Relaxed crystal structures

TiV2O4 (Imma), relaxed in r2SCAN+U:
{"group": "Imma", "cell": {"a": 8.458, "b": 5.999, "c": 6.1}, "sites": [["Ti", "4e", 0, 0.25, 0.0074], ["V", "8g", 0.25, 0, 0.25], ["O", "8h", 0, -0.0017, 0.2133], ["O", "8i", 0.2332, 0.25, -0.0002]]}

MgV2O5 (Cmcm), relaxed in PBE0:
{"group": "Cmcm", "cell": {"a": 3.658, "b": 10.002, "c": 11.023}, "sites": [["Mg", "4c", 0, 0.1089, 0.25], ["V", "8f", 0, 0.2016, 0.5974], ["O", "4c", 0, 0.6971, 0.25], ["O", "8f", 0, 0.0446, 0.6279], ["O", "8f", 0, 0.235, 0.0775]]}
